Relaxed point defects in NdBi2AuO4 (P4/mmm)

Each is one defect in a periodic cell, named by the atoms that it adds and removes. Nearby atoms may have rearranged, and its site needn't be the most stable one. Unless it was free, the lattice is the bulk crystal's, which may come from another functional.

One Bi vacancy (Au8Bi15Nd8O32), relaxed in r2SCAN:
63
Lattice="-7.8458 -7.8458 0 7.8458 -7.8458 0 0 23.5375 9.1197" pbc="T T T"
Nd -0.004 -11.701 0.031
Nd -0.033 -7.838 0.039
Nd -3.903 -3.957 0.018
Nd 3.897 -3.883 0.037
Nd -3.971 -7.839 0.066
Nd 3.953 -7.809 0.068
O 1.913 -0.293 1.247
O -3.666 -5.902 1.262
O -1.832 0.553 1.305
O 0.014 -9.81 1.539
O 1.925 -7.796 1.543
O -0.078 -5.865 1.455
O 5.931 -4.094 1.485
O -5.806 -3.799 1.486
O 1.865 -3.85 1.484
O -3.907 -1.888 1.52
O -0.204 -1.927 1.53
O -1.949 -7.946 1.551
O 3.728 -5.82 1.591
O -1.985 -3.894 1.571
O 4 -2.025 1.555
O 1.132 3.009 1.96
Bi -2.065 -5.92 2.576
Bi 1.778 -5.79 2.627
Bi 1.881 -1.897 2.56
Bi 5.862 -1.939 2.646
Bi -5.893 -1.815 2.64
Bi -1.997 -2.13 2.746
Bi -2.282 2.023 2.706
Au 2.165 1.799 3.67
Au 0.057 0.123 4.463
Au 3.942 3.852 4.461
Au -3.863 7.75 4.545
Au -3.959 0.06 4.555
Au -4.035 3.945 4.621
Au 7.697 4.064 4.592
Au -0.03 7.793 4.594
Bi -2.074 5.944 6.522
Bi 1.973 5.908 6.579
Bi -5.875 9.785 6.642
Bi 1.941 9.838 6.553
Bi 5.84 9.775 6.594
Bi -1.947 9.853 6.636
Bi 1.947 13.749 6.599
Bi -1.979 13.757 6.554
O 0.001 5.888 7.647
O -1.993 7.809 7.613
O 1.951 7.873 7.562
O 3.856 9.805 7.593
O -3.86 9.831 7.732
O 5.851 11.739 7.662
O -5.901 11.799 7.687
O -1.966 11.841 7.689
O 1.948 11.794 7.672
O -3.951 13.74 7.655
O -0.013 13.76 7.688
O 3.916 13.755 7.678
O -1.99 15.714 7.685
O 1.98 15.684 7.743
O -0.041 17.658 7.66
O -0.033 9.826 7.8
Nd 0.009 7.771 9.076
Nd -0.061 19.646 9.113
